Relaxed structures from a DFT study of CH2CC adsorbed on Mo(110)

They can include metastable forms and reference structures, such as a clean host or a free molecule. Learned potentials proposed many of the starting structures, and made any amorphous part.

A slab (C3H2Mo64), relaxed in rev-vdW-DF2 with the first 32 atoms held:
69
Lattice="10.9074 0 0 -3.6358 10.2836 0 0 0 22.5" pbc="T T F"
Mo 0 0 6
Mo 2.727 0 6
Mo 5.454 0 6
Mo 8.181 0 6
Mo -0.909 2.571 6
Mo 1.818 2.571 6
Mo 4.545 2.571 6
Mo 7.272 2.571 6
Mo -1.818 5.142 6
Mo 0.909 5.142 6
Mo 3.636 5.142 6
Mo 6.363 5.142 6
Mo -2.727 7.713 6
Mo 0 7.713 6
Mo 2.727 7.713 6
Mo 5.454 7.713 6
Mo 0.909 1.285 8.226
Mo 3.636 1.285 8.226
Mo 6.363 1.285 8.226
Mo 9.089 1.285 8.226
Mo 0 3.856 8.226
Mo 2.727 3.856 8.226
Mo 5.454 3.856 8.226
Mo 8.181 3.856 8.226
Mo -0.909 6.427 8.226
Mo 1.818 6.427 8.226
Mo 4.545 6.427 8.226
Mo 7.272 6.427 8.226
Mo -1.818 8.998 8.226
Mo 0.909 8.998 8.226
Mo 3.636 8.998 8.226
Mo 6.363 8.998 8.226
Mo 9.983 2.547 10.434
Mo 2.745 7.736 10.434
Mo 2.729 0.001 10.455
Mo 5.449 0.005 10.461
Mo 8.179 0.001 10.47
Mo 1.803 2.564 10.459
Mo 4.537 2.576 10.466
Mo 7.266 2.575 10.462
Mo -1.813 5.133 10.475
Mo 0.914 5.139 10.478
Mo 6.362 5.14 10.455
Mo 3.638 5.158 10.46
Mo -2.724 7.711 10.467
Mo 0.01 7.712 10.475
Mo 5.459 7.712 10.464
Mo -3.633 10.279 10.464
Mo 0.925 1.255 12.593
Mo 3.642 1.263 12.622
Mo 6.369 1.282 12.595
Mo 9.103 1.301 12.586
Mo -0.014 3.824 12.621
Mo 5.479 3.86 12.622
Mo 8.154 3.863 12.593
Mo 4.58 6.424 12.593
Mo 7.262 6.436 12.612
Mo 1.845 6.454 12.621
Mo -1.829 9.006 12.612
Mo 0.894 9.023 12.593
Mo 3.627 8.982 12.586
Mo 6.353 9.006 12.608
Mo 2.79 3.814 12.699
Mo -0.965 6.468 12.722
C 0.349 5.541 13.954
C 1.461 4.754 14.175
C 2.45 4.065 14.943
H 2.148 3.154 15.469
H 3.202 4.665 15.465

A slab (C3H2Mo64), relaxed in rev-vdW-DF2 with the first 32 atoms held:
69
Lattice="10.9074 0 0 -3.6358 10.2836 0 0 0 22.5" pbc="T T F"
Mo 0 0 6
Mo 2.727 0 6
Mo 5.454 0 6
Mo 8.181 0 6
Mo -0.909 2.571 6
Mo 1.818 2.571 6
Mo 4.545 2.571 6
Mo 7.272 2.571 6
Mo -1.818 5.142 6
Mo 0.909 5.142 6
Mo 3.636 5.142 6
Mo 6.363 5.142 6
Mo -2.727 7.713 6
Mo 0 7.713 6
Mo 2.727 7.713 6
Mo 5.454 7.713 6
Mo 0.909 1.285 8.226
Mo 3.636 1.285 8.226
Mo 6.363 1.285 8.226
Mo 9.089 1.285 8.226
Mo 0 3.856 8.226
Mo 2.727 3.856 8.226
Mo 5.454 3.856 8.226
Mo 8.181 3.856 8.226
Mo -0.909 6.427 8.226
Mo 1.818 6.427 8.226
Mo 4.545 6.427 8.226
Mo 7.272 6.427 8.226
Mo -1.818 8.998 8.226
Mo 0.909 8.998 8.226
Mo 3.636 8.998 8.226
Mo 6.363 8.998 8.226
Mo 9.985 2.53 10.417
Mo 2.741 7.722 10.449
Mo 2.728 0.003 10.46
Mo 5.449 0.012 10.469
Mo 1.81 2.575 10.475
Mo 4.533 2.579 10.467
Mo 7.261 2.568 10.47
Mo 0.894 5.14 10.463
Mo 3.626 5.147 10.473
Mo 6.361 5.141 10.454
Mo 9.088 5.112 10.454
Mo -2.719 7.709 10.464
Mo 0.015 7.708 10.493
Mo 5.463 7.711 10.45
Mo -3.63 10.278 10.455
Mo 4.544 10.278 10.465
Mo 0.919 1.288 12.609
Mo 3.635 1.291 12.614
Mo 6.365 1.288 12.598
Mo 9.105 1.303 12.582
Mo 2.766 3.861 12.639
Mo 5.439 3.864 12.61
Mo 8.178 3.858 12.584
Mo 4.579 6.433 12.604
Mo 7.281 6.434 12.605
Mo -1.848 9.047 12.616
Mo 0.87 9.023 12.629
Mo 3.685 9.008 12.576
Mo 6.373 8.996 12.608
Mo -0.001 3.832 12.653
Mo -0.967 6.488 12.668
Mo 1.93 6.483 12.687
C 0.502 5.272 13.98
C 0.432 6.576 14.363
C 1.337 7.623 14.671
H 0.892 8.637 14.834
H 2.187 7.454 15.345

A slab (C3H2Mo64), relaxed in rev-vdW-DF2 with the first 32 atoms held:
69
Lattice="10.9074 0 0 -3.6358 10.2836 0 0 0 22.5" pbc="T T F"
Mo 0 0 6
Mo 2.727 0 6
Mo 5.454 0 6
Mo 8.181 0 6
Mo -0.909 2.571 6
Mo 1.818 2.571 6
Mo 4.545 2.571 6
Mo 7.272 2.571 6
Mo -1.818 5.142 6
Mo 0.909 5.142 6
Mo 3.636 5.142 6
Mo 6.363 5.142 6
Mo -2.727 7.713 6
Mo 0 7.713 6
Mo 2.727 7.713 6
Mo 5.454 7.713 6
Mo 0.909 1.285 8.226
Mo 3.636 1.285 8.226
Mo 6.363 1.285 8.226
Mo 9.089 1.285 8.226
Mo 0 3.856 8.226
Mo 2.727 3.856 8.226
Mo 5.454 3.856 8.226
Mo 8.181 3.856 8.226
Mo -0.909 6.427 8.226
Mo 1.818 6.427 8.226
Mo 4.545 6.427 8.226
Mo 7.272 6.427 8.226
Mo -1.818 8.998 8.226
Mo 0.909 8.998 8.226
Mo 3.636 8.998 8.226
Mo 6.363 8.998 8.226
Mo 7.245 2.593 10.437
Mo 0.93 5.155 10.446
Mo 2.734 -0.001 10.452
Mo -0.901 2.585 10.46
Mo 1.821 2.576 10.459
Mo 4.544 2.575 10.453
Mo -1.809 5.133 10.493
Mo 3.641 5.139 10.466
Mo 6.375 5.138 10.473
Mo -0.004 7.708 10.459
Mo 2.724 7.711 10.471
Mo 5.462 7.69 10.454
Mo 8.166 7.716 10.481
Mo 4.536 10.247 10.454
Mo 1.812 10.282 10.452
Mo 7.265 10.277 10.481
Mo 8.924 1.333 12.497
Mo 3.642 1.285 12.607
Mo 6.324 1.315 12.601
Mo 2.719 3.854 12.588
Mo 5.491 3.861 12.605
Mo -0.9 6.422 12.605
Mo 1.809 6.389 12.591
Mo 4.577 6.47 12.598
Mo 7.296 6.466 12.627
Mo -1.741 8.966 12.599
Mo 0.909 9.001 12.609
Mo 3.624 8.98 12.575
Mo 1 1.25 12.652
Mo -0.06 3.79 12.692
Mo 8.155 3.922 12.712
Mo 6.427 9.118 12.767
C 10.288 0.489 13.986
C -0.508 1.856 14.146
C -1.089 3.114 14.617
H 8.801 3.046 15.054
H -0.454 3.758 15.25

A slab (C3H2Mo64), relaxed in rev-vdW-DF2 with the first 32 atoms held:
69
Lattice="10.9074 0 0 -3.6358 10.2836 0 0 0 22.5" pbc="T T F"
Mo 0 0 6
Mo 2.727 0 6
Mo 5.454 0 6
Mo 8.181 0 6
Mo -0.909 2.571 6
Mo 1.818 2.571 6
Mo 4.545 2.571 6
Mo 7.272 2.571 6
Mo -1.818 5.142 6
Mo 0.909 5.142 6
Mo 3.636 5.142 6
Mo 6.363 5.142 6
Mo -2.727 7.713 6
Mo 0 7.713 6
Mo 2.727 7.713 6
Mo 5.454 7.713 6
Mo 0.909 1.285 8.226
Mo 3.636 1.285 8.226
Mo 6.363 1.285 8.226
Mo 9.089 1.285 8.226
Mo 0 3.856 8.226
Mo 2.727 3.856 8.226
Mo 5.454 3.856 8.226
Mo 8.181 3.856 8.226
Mo -0.909 6.427 8.226
Mo 1.818 6.427 8.226
Mo 4.545 6.427 8.226
Mo 7.272 6.427 8.226
Mo -1.818 8.998 8.226
Mo 0.909 8.998 8.226
Mo 3.636 8.998 8.226
Mo 6.363 8.998 8.226
Mo 1.837 2.589 10.438
Mo 7.262 2.574 10.447
Mo 9.088 5.14 10.449
Mo 5.446 7.699 10.447
Mo 2.726 0.007 10.469
Mo 5.45 0 10.453
Mo -0.898 2.571 10.473
Mo 4.547 2.571 10.46
Mo 0.908 5.141 10.46
Mo 3.638 5.142 10.468
Mo 6.366 5.139 10.462
Mo 0.003 7.712 10.452
Mo 2.73 7.712 10.463
Mo 8.169 7.722 10.488
Mo 4.55 10.27 10.482
Mo 7.269 10.279 10.487
Mo 3.674 1.28 12.61
Mo 6.316 1.287 12.615
Mo 2.716 3.839 12.589
Mo 0.001 3.867 12.592
Mo 5.453 3.858 12.599
Mo 8.172 3.873 12.618
Mo -0.88 6.383 12.589
Mo 1.832 6.422 12.601
Mo 4.548 6.443 12.598
Mo 7.283 6.387 12.595
Mo 0.892 8.987 12.605
Mo 3.635 8.991 12.591
Mo 0.939 1.284 12.65
Mo 8.971 1.367 12.672
Mo -1.752 8.936 12.655
Mo 6.36 8.966 12.726
C 10.265 0.518 13.94
C -3.156 10.033 14.207
C -3.072 8.721 14.73
H -2.083 8.259 14.919
H 7.06 8.333 15.401
